Relaxed structures from a DFT study of an O vacancy near the interface of monoclinic HfO2(001) on amorphous SiO2

They can include metastable forms and reference structures, such as a clean host or a free molecule. Learned potentials proposed many of the starting structures, and made any amorphous part.

A reaction's end (H2Hf50O177Si39), relaxed in r2SCAN:
268
Lattice="11.4649 0 0 0.1224 11.5557 0 0 0 26.6217" pbc="T T T"
O 10.469 1.815 0.109
O 0.468 4.075 0.064
O 2.858 8.642 0.089
O 7.899 8.819 0.091
O 3.425 11.325 0.083
O 1.145 6.729 0.194
O 6.153 4.166 0.308
O 2.757 2.301 0.51
O 9.577 5.317 0.481
O 0.564 9.305 0.51
O 7.432 0.239 0.63
Hf 5.655 11.401 0.691
O 5.432 7.007 0.754
Hf 3.522 6.78 0.952
Hf 9.968 9.01 0.962
Hf 0.758 2.231 1.223
Hf 7.755 4.482 1.257
Hf 9.104 0.775 1.406
Hf 4.719 3.194 1.388
Hf 2.39 10.098 1.546
Hf 0.104 5.585 1.574
O 3.598 4.896 1.747
Hf 6.803 7.98 1.673
O 1.174 0.311 1.771
O 8.297 2.675 1.816
O 5.839 9.721 1.886
O 10.603 7.347 1.988
O 5.461 1.445 2.366
O 10.117 10.682 2.397
O 0.899 3.773 2.544
O 7.73 6.162 2.47
O 3.277 8.353 2.565
O 10.802 1.744 2.745
O 8.595 8.667 2.716
O 6.281 4.014 2.832
O 1.658 6.272 2.806
O 3.849 10.968 2.768
O 3.534 2.854 3.231
O 10.299 5.108 3.214
O 8.131 0.553 3.292
O 1.239 9.737 3.272
O 5.875 7.578 3.498
Hf 0.205 0.002 3.656
Hf 7.137 2.291 3.694
Hf 2.608 4.62 3.692
Hf 9.48 6.971 3.708
Hf 4.829 9.35 3.746
Hf 3.967 1.054 4.028
Hf 1.766 7.931 4.126
Hf 8.661 10.296 4.098
Hf 10.853 3.353 4.155
Hf 6.31 5.687 4.177
O 1.931 0.786 4.407
O 8.85 3.037 4.507
O 4.313 5.39 4.473
O 6.648 10.03 4.456
O 11.218 7.559 4.553
O 5.861 1.311 5.038
O 10.545 10.549 5.046
O 1.308 3.635 5.102
O 8.217 5.927 5.118
O 3.644 8.246 5.158
O 11.147 1.469 5.341
O 4.368 10.726 5.345
O 6.598 3.779 5.392
O 2.057 6.08 5.407
O 8.944 8.387 5.371
O 3.595 2.044 5.909
O 1.361 8.971 5.919
O 8.279 11.294 5.931
O 10.497 4.385 5.958
O 5.954 6.59 6.057
Hf 1.591 1.737 6.289
Hf 10.849 8.62 6.341
Hf 6.278 10.961 6.298
Hf 8.479 4.054 6.35
Hf 3.923 6.357 6.375
Hf 9.906 0.413 6.714
Hf 5.319 2.745 6.721
Hf 3.108 9.652 6.744
Hf 0.776 5.061 6.787
Hf 7.702 7.344 6.79
O 2.145 11.448 7.044
O 8.973 2.234 7.13
O 4.369 4.532 7.138
O 6.718 9.123 7.1
O 11.316 6.853 7.225
O 10.888 10.274 7.646
O 6.218 1.047 7.66
O 1.664 3.351 7.718
O 8.583 5.652 7.77
O 4.011 7.956 7.768
O 4.785 10.522 7.934
O 0.107 1.289 7.956
O 7.025 3.627 8
O 2.45 5.921 8.032
O 9.356 8.194 8.032
O 8.834 0.082 8.526
O 2.014 9.302 8.506
O 4.292 2.433 8.556
O 11.168 4.708 8.625
O 6.678 7.036 8.688
Hf 7.922 1.875 8.909
Hf 5.679 8.81 8.945
Hf 1.104 11.118 8.886
Hf 3.335 4.214 8.975
Hf 10.242 6.517 9.069
Hf 4.715 0.596 9.297
Hf 0.178 2.893 9.38
Hf 7.122 5.207 9.437
Hf 9.394 9.832 9.36
Hf 2.51 7.558 9.452
O 2.72 0.253 9.687
O 7.405 9.535 9.732
O 9.652 2.442 9.866
O 5.114 4.896 9.859
O 0.541 7.115 9.906
O 11.275 10.13 10.206
O 6.606 0.842 10.256
O 2.051 3.171 10.319
O 8.985 5.378 10.398
O 4.447 7.734 10.394
O 7.348 3.295 10.542
O 5.15 10.233 10.514
O 0.48 0.997 10.559
O 2.847 5.604 10.62
O 9.7 7.922 10.732
O 4.339 1.602 11.101
O 2.129 8.856 11.1
O 8.987 10.955 11.143
O 11.276 3.867 11.259
O 6.741 6.126 11.533
Hf 2.334 1.218 11.559
Hf 9.236 3.63 11.592
Hf 4.736 5.928 11.621
Hf 7.076 10.464 11.608
Hf 0.134 8.259 11.701
Hf 6.15 2.201 11.806
Hf 10.773 11.536 11.84
Hf 3.866 9.477 11.905
Hf 1.591 4.585 12.025
Hf 8.439 7.042 12.398
O 7.542 8.766 12.393
O 3.038 11.147 12.38
O 5.038 3.86 12.486
O 1.488 6.879 12.539
O 11.026 9.836 12.716
O 9.666 1.659 12.79
O 7.232 0.675 12.875
O 2.581 2.901 12.891
O 4.02 7.734 13.016
O 7.637 3.077 13.057
O 9.384 4.944 13.09
O 5.468 10.526 13.079
O 0.722 0.663 13.161
O 3.313 5.405 13.247
O 10.524 7.076 13.16
Si 8.279 1.705 13.644
Si 4.042 3.143 13.585
O 0.516 4.781 13.644
Si 2.727 6.891 13.577
O 4.795 1.618 13.675
Si 10.63 5.589 13.923
Si 5.054 0.044 14.258
O 1.613 9.807 14.274
O 8.165 6.948 14.391
Si 0.867 11.287 14.475
O 4.023 3.689 15.069
O 2.273 7.372 15.056
O 3.971 11.011 15.122
O 10.82 11.049 15.06
O 8.247 1.657 15.266
O 6.202 0.189 15.372
O 10.47 5.394 15.523
Si 1.6 8.768 15.538
O 8.96 9.184 15.56
O 1.567 0.387 15.732
Si 8.328 7.691 15.799
O 11.514 8.648 15.966
Si 10.365 9.815 16.018
Si 6.938 1.336 16.221
Si 2.925 11.066 16.335
O 6.018 2.662 16.411
Si 4.654 3.537 16.543
O 6.874 7.788 16.476
O 2.453 9.542 16.688
O 9.248 7.006 16.986
O 4.922 5.016 17.113
Si 10.417 5.888 17.054
O 3.498 2.837 17.419
O 0.414 6.451 17.513
O 10.263 10.381 17.512
O 3.4 0.217 17.646
O 4.614 7.67 17.618
O 7.263 0.75 17.688
Si 6.112 8.318 17.779
O 6.316 9.912 17.812
O 10.094 4.731 18.183
Si 4.404 6.133 18.185
Si 3.052 1.627 18.373
O 2.831 5.893 18.489
O 1.477 1.672 18.701
Si 7.032 11.064 18.696
Si 1.321 6.335 18.853
H 6.694 3.262 18.988
Si 10.053 10.592 19.087
H 6.04 3.018 19.232
O 6.65 7.76 19.223
O 8.452 10.651 19.377
O 10.697 0.39 19.514
O 1.36 7.749 19.611
O 3.957 1.738 19.696
Si 10.702 4.415 19.681
O 0.631 5.232 19.815
O 5.926 11.383 19.832
Si 0.363 1.482 19.87
Si 5.972 6.425 19.891
O 10.741 9.373 19.907
O 11.021 2.868 19.989
O 7.196 5.418 20.233
O 1.788 10.163 20.447
Si 0.726 8.929 20.485
Si 4.803 0.769 20.676
O 9.673 4.887 20.835
O 1.175 1.036 21.226
O 5.205 6.728 21.31
Si 8.202 5.049 21.449
O 5.822 1.672 21.53
O 3.784 11.537 21.549
Si 2.174 11.257 21.593
O 5.11 4.132 21.955
O 0.555 8.479 22.038
O 7.667 3.638 22.105
Si 6.194 2.992 22.358
Si 4.92 5.659 22.487
O 8.199 6.264 22.55
O 1.692 10.617 23.026
O 3.459 5.785 23.104
Si 0.73 9.33 23.401
O 5.945 5.859 23.725
O 6.046 2.488 23.9
Si 7.338 6.634 23.891
O 10.748 9.794 23.935
O 7.039 8.183 24.22
O 10.103 0.681 24.324
O 11.17 2.98 24.423
O 1.696 4.604 24.407
O 8.25 10.398 24.49
O 3.518 1.443 24.588
Si 3.19 5.154 24.579
O 1.319 8.404 24.589
O 10.708 5.515 24.738
Si 9.78 10.745 24.792
Si 4.801 2.433 24.909
O 4.149 3.9 24.965
Si 0.289 4.344 25.071
Si 11.058 1.598 25.205
O 8.13 6.035 25.175
Si 7.23 9.407 25.282
O 1.104 1.073 25.657
O 3.419 6.23 25.703
Si 9.643 6.225 25.723
O 5.909 10.206 25.716
Si 2.737 1.098 25.972
O 10.104 7.73 25.981
Si 1.359 8.214 26.188
O 5.209 1.828 26.377
O 9.947 10.749 26.412

A reaction's end (H2Hf50O177Si39), relaxed in r2SCAN:
268
Lattice="11.4649 0 0 0.1224 11.5557 0 0 0 26.6217" pbc="T T T"
O 0.582 4.083 0.047
O 10.527 1.844 0.093
O 2.915 8.652 0.082
O 7.968 8.851 0.12
O 3.484 11.326 0.084
O 1.23 6.725 0.212
O 6.14 4.166 0.29
O 2.806 2.301 0.495
O 0.611 9.301 0.508
O 7.479 0.267 0.599
O 9.676 5.27 0.559
O 5.502 7.013 0.744
Hf 5.709 11.408 0.66
Hf 3.59 6.781 0.917
Hf 10.018 9.016 0.976
Hf 0.807 2.237 1.22
Hf 7.753 4.505 1.225
Hf 9.146 0.8 1.394
Hf 4.729 3.191 1.373
Hf 2.431 10.101 1.548
Hf 0.159 5.583 1.587
O 3.618 4.91 1.738
Hf 6.846 8.004 1.684
O 1.215 0.319 1.771
O 8.319 2.702 1.792
O 5.866 9.742 1.879
O 10.657 7.357 2.002
O 5.482 1.449 2.345
O 10.147 10.698 2.395
O 0.929 3.773 2.543
O 7.767 6.171 2.46
O 3.307 8.351 2.557
O 10.831 1.753 2.736
O 8.638 8.677 2.723
O 6.307 4.032 2.814
O 1.68 6.273 2.84
O 3.863 10.969 2.785
O 3.554 2.861 3.222
O 10.357 5.128 3.247
O 8.155 0.57 3.271
O 1.264 9.743 3.266
O 5.908 7.592 3.495
Hf 0.23 0.009 3.652
Hf 7.158 2.306 3.676
Hf 2.634 4.629 3.7
Hf 9.515 6.976 3.713
Hf 4.849 9.36 3.746
Hf 3.985 1.063 4.025
Hf 1.787 7.94 4.126
Hf 8.683 10.315 4.094
Hf 10.873 3.36 4.157
Hf 6.334 5.697 4.171
O 1.949 0.799 4.408
O 6.668 10.047 4.449
O 8.866 3.046 4.504
O 4.335 5.405 4.469
O 11.241 7.572 4.567
O 5.878 1.33 5.025
O 10.562 10.563 5.044
O 1.324 3.649 5.102
O 8.238 5.939 5.119
O 3.66 8.262 5.153
O 11.164 1.48 5.343
O 4.387 10.738 5.348
O 6.612 3.795 5.384
O 2.077 6.09 5.422
O 8.961 8.401 5.373
O 3.607 2.055 5.903
O 1.374 8.986 5.92
O 8.293 11.317 5.922
O 10.509 4.387 5.968
O 5.97 6.599 6.052
Hf 1.603 1.75 6.29
Hf 10.861 8.635 6.343
Hf 6.291 10.976 6.294
Hf 8.489 4.066 6.35
Hf 3.939 6.369 6.377
Hf 9.914 0.431 6.714
Hf 5.328 2.763 6.715
Hf 3.115 9.668 6.741
Hf 0.783 5.075 6.79
Hf 7.712 7.36 6.788
O 2.146 11.461 7.045
O 8.983 2.252 7.139
O 4.366 4.541 7.132
O 6.72 9.136 7.092
O 11.323 6.868 7.236
O 10.889 10.291 7.647
O 6.219 1.062 7.655
O 1.659 3.365 7.716
O 8.586 5.662 7.779
O 4.009 7.971 7.757
O 4.787 10.536 7.933
O 0.107 1.304 7.965
O 7.023 3.637 7.997
O 2.451 5.933 8.043
O 9.357 8.21 8.031
O 8.83 0.098 8.521
O 4.284 2.445 8.543
O 2.014 9.317 8.509
O 11.163 4.722 8.637
O 6.677 7.051 8.682
Hf 7.918 1.889 8.912
Hf 5.671 8.823 8.939
Hf 1.095 11.13 8.889
Hf 3.32 4.221 8.976
Hf 10.238 6.532 9.071
Hf 4.704 0.612 9.286
Hf 0.162 2.907 9.388
Hf 7.107 5.222 9.438
Hf 2.495 7.57 9.45
Hf 9.384 9.848 9.36
O 2.707 0.275 9.679
O 7.392 9.561 9.721
O 5.096 4.908 9.839
O 9.64 2.45 9.89
O 0.531 7.121 9.923
O 11.261 10.153 10.21
O 6.589 0.859 10.256
O 2.026 3.19 10.318
O 8.972 5.411 10.434
O 4.428 7.751 10.373
O 7.336 3.312 10.545
O 5.134 10.248 10.512
O 0.466 1.014 10.574
O 2.826 5.614 10.635
O 9.695 7.949 10.714
O 4.314 1.627 11.082
O 2.108 8.86 11.109
O 8.961 10.985 11.138
O 11.253 3.877 11.284
O 6.711 6.13 11.483
Hf 2.319 1.236 11.55
Hf 9.214 3.639 11.621
Hf 4.707 5.934 11.61
Hf 7.057 10.48 11.605
Hf 0.112 8.274 11.713
Hf 10.619 0.008 11.847
Hf 6.124 2.216 11.8
Hf 3.85 9.491 11.896
Hf 1.544 4.612 12.051
Hf 8.409 7.03 12.332
O 7.533 8.772 12.354
O 2.999 11.157 12.361
O 5.005 3.878 12.47
O 1.462 6.889 12.563
O 10.976 9.85 12.709
O 9.613 1.672 12.836
O 7.189 0.69 12.898
O 2.535 2.919 12.885
O 4.023 7.718 12.967
O 7.585 3.099 13.066
O 9.38 4.918 13.137
O 5.445 10.541 13.083
O 0.645 0.647 13.203
O 10.464 7.084 13.174
O 3.295 5.401 13.255
O 4.747 1.638 13.63
Si 4 3.166 13.565
Si 2.732 6.896 13.562
Si 8.216 1.732 13.679
O 0.491 4.819 13.699
Si 10.594 5.614 13.979
Si 4.991 0.076 14.24
O 7.961 6.867 14.271
O 1.573 9.796 14.258
Si 0.775 11.243 14.497
O 2.354 7.401 15.043
O 3.875 11.029 15.044
O 3.979 3.653 15.066
O 10.744 10.915 15.101
O 8.133 1.716 15.306
O 6.066 0.287 15.415
Si 1.613 8.758 15.519
O 10.427 5.489 15.597
O 8.948 8.928 15.602
O 1.47 0.368 15.749
Si 8.04 7.564 15.701
O 11.537 8.527 15.913
Si 10.333 9.627 16.02
O 6.549 7.906 16.205
Si 6.827 1.408 16.28
Si 2.878 11.09 16.299
O 5.945 2.766 16.554
Si 4.54 3.613 16.57
O 2.416 9.57 16.679
O 8.609 6.622 16.924
O 4.609 5.16 17.045
Si 9.992 5.822 17.127
O 3.402 2.898 17.455
O 10.238 10.151 17.53
O 3.455 0.255 17.552
O 2.176 6.259 17.615
O 4.386 7.763 17.57
Si 5.933 8.26 17.647
O 7.161 0.729 17.711
O 11.08 6.799 17.827
Si 3.775 6.289 17.893
O 6.266 9.824 17.854
O 9.902 4.585 18.227
Si 3.076 1.612 18.359
O 1.512 1.537 18.702
Si 0.951 6.464 18.658
Si 6.989 11.001 18.693
O 6.555 7.48 18.925
Si 10.03 10.491 19.079
H 5.843 5.03 19.167
H 3.891 6.018 19.325
O 8.427 10.598 19.343
O 10.697 0.298 19.426
O 0.667 5.116 19.514
O 4.027 1.724 19.65
Si 10.727 4.307 19.642
O 1.299 7.68 19.648
Si 0.363 1.369 19.829
O 11.039 2.759 19.903
Si 6.347 6.199 19.877
O 5.915 11.303 19.862
O 10.716 9.339 19.994
O 7.783 5.759 20.424
Si 0.716 8.887 20.526
O 1.814 10.093 20.464
Si 4.839 0.763 20.666
O 9.983 4.754 21.021
O 1.134 0.95 21.216
O 5.404 6.597 21.165
O 3.668 0.011 21.539
O 5.909 1.659 21.479
Si 8.528 5.035 21.644
Si 2.194 11.216 21.589
O 5.204 4.092 21.921
O 7.766 3.638 22.09
O 0.574 8.442 22.079
Si 6.293 2.967 22.33
Si 5.056 5.633 22.411
O 8.536 6.124 22.865
O 3.602 5.824 23.041
O 1.748 10.582 23.035
Si 0.775 9.309 23.426
O 6.091 5.833 23.646
O 6.104 2.463 23.87
Si 7.462 6.563 24.016
O 10.81 9.802 23.971
O 10.155 0.7 24.326
O 1.736 4.745 24.348
O 7.168 8.126 24.278
O 11.316 2.975 24.404
Si 3.268 5.198 24.509
O 8.31 10.396 24.491
O 3.557 1.433 24.568
O 1.364 8.373 24.601
O 10.702 5.464 24.778
Si 9.835 10.764 24.805
Si 4.842 2.433 24.868
O 4.177 3.896 24.869
Si 0.376 4.363 25.061
Si 11.134 1.606 25.196
Si 7.308 9.397 25.295
O 8.109 5.978 25.403
O 1.159 1.042 25.661
O 3.525 6.241 25.662
O 5.97 10.184 25.702
Si 9.686 6.178 25.807
Si 2.793 1.091 25.962
O 10.138 7.691 26.016
Si 1.416 8.209 26.199
O 5.242 1.835 26.344
O 10 10.768 26.423
